Relaxed structures: I4/mcm Co2B(211) on Fm-3m ThN(100)

2 cells of Co2B(211) on 4 of ThN(100), with [11-3] along [011]; the film is strained by +1.4% and +0.0% in the plane and −0.8% along its normal. The learned potential PET-MAD placed the film on the substrate, for up to three pairs of terminations. DFT then relaxed up to 6 Å on each side of the interface, with the rest of the substrate held and the rest of the film rigid, and the same atoms of each slab alone.

The interface (24 B, 48 Co, 20 N and 20 Th atoms), relaxed in r2SCAN+rVV10:
112
Lattice="-7.298 0 0 -3.649 -7.298 0 0 0 38.4" pbc="T T F"
Th -7.295 -3.652 7.508
Th -3.646 -3.652 7.508
Th -7.295 -0.003 7.508
Th -3.647 -0.003 7.508
N -9.117 -5.47 7.576
N -5.468 -5.47 7.576
N -5.468 -1.821 7.576
N -1.819 -1.821 7.576
N -7.295 -3.648 9.886
N -3.646 -3.648 9.886
N -7.295 0.001 9.886
N -3.646 0.001 9.886
Th -9.12 -5.476 10.027
Th -5.471 -5.476 10.027
Th -5.471 -1.827 10.027
Th -1.822 -1.827 10.027
N -9.122 -5.473 12.531
N -5.473 -5.473 12.531
Th -7.298 -3.649 12.531
Th -3.649 -3.649 12.531
N -5.473 -1.825 12.531
N -1.825 -1.825 12.531
Th -3.649 0 12.531
Th 0 0 12.531
N -7.283 -7.274 14.959
N -3.66 -7.278 14.972
N -7.275 -3.642 15.031
N -3.668 -3.645 15.065
Th -9.12 -5.451 15.161
Th -5.477 -5.465 15.223
Th -5.47 -1.821 15.168
Th -1.821 -1.812 15.171
N -9.124 -5.176 17.415
N -5.461 -2.085 17.432
N -1.826 -2.081 17.433
N -5.463 -5.174 17.528
Th -7.297 -3.596 18.137
Th -3.637 -3.626 18.08
Th -9.147 -7.272 18.507
Th -1.802 -0.023 18.594
B -9.13 -4.4 20.442
B -3.706 -0.767 20.452
Co -7.281 -1.248 20.559
Co -5.437 -4.854 20.657
Co -7.823 -6.025 20.769
Co -3.066 -6.03 20.789
Co -4.892 -2.444 20.825
Co -2.384 -2.357 20.775
B -3.514 -4.051 21.053
Co -7.364 -3.504 21.089
Co -5.524 -7.146 21.274
B -5.435 -0.411 21.259
B -5.646 -3.704 22.345
B -7.334 -0.094 22.252
Co -9.192 -4.335 22.472
Co -3.732 -0.696 22.484
Co -6.776 -5.433 22.79
Co -4.349 -5.411 22.756
Co -6.162 -1.762 22.787
Co -1.29 -1.778 22.784
Co -9.223 -6.576 23.086
Co -3.762 -2.955 23.075
B -7.398 -3.459 23.241
B -5.629 -7.12 23.337
B -7.438 -6.836 24.239
B -1.983 -3.177 24.229
Co -5.634 -3.72 24.402
Co -0.161 -0.071 24.375
Co -8.093 -4.867 24.706
Co -3.208 -4.853 24.724
Co -5.033 -1.201 24.731
Co -2.622 -1.238 24.721
Co -7.498 -2.337 25.038
Co -5.668 -5.974 25.051
B -9.322 -6.543 25.205
B -3.848 -2.894 25.205
B -3.894 -6.255 26.173
B -5.719 -2.606 26.173
Co -7.551 -6.803 26.331
Co -2.077 -3.154 26.331
Co -4.532 -4.29 26.646
Co -6.356 -0.64 26.646
Co -6.952 -4.283 26.667
Co -1.479 -0.634 26.667
Co -9.406 -5.419 26.983
Co -3.933 -1.77 26.983
B -5.765 -5.967 27.141
B -7.589 -2.318 27.141
B -7.635 -5.679 28.109
B -2.162 -2.03 28.109
Co -3.994 -6.228 28.267
Co -5.818 -2.579 28.267
Co -8.272 -3.714 28.582
Co -3.395 -3.708 28.603
Co -5.219 -0.059 28.603
Co -2.799 -0.065 28.582
Co -5.849 -4.843 28.919
Co -7.673 -1.194 28.919
B -9.505 -5.392 29.077
B -4.032 -1.743 29.077
B -4.078 -5.104 30.045
B -5.902 -1.455 30.045
Co -7.734 -5.652 30.203
Co -2.261 -2.003 30.203
Co -10.188 -6.788 30.519
Co -5.311 -6.781 30.539
Co -7.135 -3.132 30.539
Co -4.715 -3.139 30.519
Co -2.291 -4.268 30.855
Co -4.116 -0.619 30.855
B -5.948 -4.816 31.013
B -7.772 -1.167 31.013

The strained slab of I4/mcm Co2B(211) alone (24 B and 48 Co atoms), relaxed in r2SCAN+rVV10:
72
Lattice="-7.298 0 0 -3.649 -7.298 0 0 0 24" pbc="T T F"
B -9.116 -4.346 6.82
B -3.642 -0.697 6.82
Co -5.43 -4.803 6.97
Co -7.254 -1.154 6.97
Co -7.846 -5.966 7.096
Co -2.372 -2.317 7.096
Co -3.028 -6.036 7.194
Co -4.853 -2.387 7.194
Co -5.536 -7.119 7.417
B -3.496 -4.007 7.356
Co -7.361 -3.47 7.417
B -5.321 -0.358 7.356
B -5.665 -3.661 8.66
B -0.191 -0.012 8.66
Co -9.194 -4.276 8.818
Co -3.721 -0.627 8.818
Co -6.793 -5.411 9.085
Co -4.361 -5.34 9.053
Co -1.319 -1.762 9.085
Co -6.186 -1.691 9.053
Co -9.241 -6.556 9.392
Co -3.767 -2.907 9.392
B -5.568 -7.083 9.55
B -7.392 -3.434 9.55
B -7.464 -6.782 10.571
B -1.99 -3.133 10.571
Co -5.643 -3.69 10.71
Co -0.17 -0.041 10.71
Co -8.1 -4.833 11.024
Co -3.219 -4.817 11.038
Co -5.043 -1.168 11.038
Co -2.626 -1.184 11.024
Co -5.676 -5.951 11.346
Co -7.5 -2.302 11.346
B -9.327 -6.507 11.516
B -3.854 -2.858 11.516
B -3.899 -6.219 12.484
B -5.724 -2.57 12.484
Co -7.556 -6.767 12.642
Co -2.082 -3.118 12.642
Co -4.537 -4.254 12.958
Co -6.957 -4.247 12.978
Co -6.361 -0.605 12.958
Co -1.484 -0.599 12.978
Co -9.411 -5.383 13.294
Co -3.938 -1.734 13.294
B -5.77 -5.931 13.452
B -7.594 -2.282 13.452
B -7.64 -5.643 14.42
B -2.167 -1.994 14.42
Co -3.999 -6.192 14.578
Co -5.823 -2.543 14.578
Co -8.277 -3.678 14.894
Co -3.4 -3.672 14.914
Co -5.224 -0.023 14.914
Co -2.804 -0.029 14.894
Co -5.854 -4.808 15.23
Co -7.678 -1.158 15.23
B -9.51 -5.356 15.388
B -4.037 -1.707 15.388
B -4.083 -5.068 16.356
B -5.907 -1.419 16.356
Co -7.739 -5.616 16.514
Co -2.266 -1.967 16.514
Co -10.193 -6.752 16.83
Co -4.72 -3.103 16.83
Co -5.316 -6.745 16.851
Co -7.14 -3.096 16.851
Co -2.296 -4.232 17.166
Co -4.121 -0.583 17.166
B -5.953 -4.78 17.324
B -7.777 -1.131 17.324
